Relaxed crystal structures

Ag2Ga2Te3S (C2), relaxed in r2SCAN:
{"group": "C2", "cell": {"a": 13.046, "b": 6.282, "c": 6.139, "beta": 116.52}, "sites": [["Ag", "4c", 0.1123, 0, 0.833], ["Ga", "4c", 0.1196, 0.4648, 0.3847], ["Te", "2a", 0, 0.703, 0], ["Te", "4c", 0.2484, 0.2209, 0.2619], ["S", "2b", 0, 0.2693, 0.5]]}
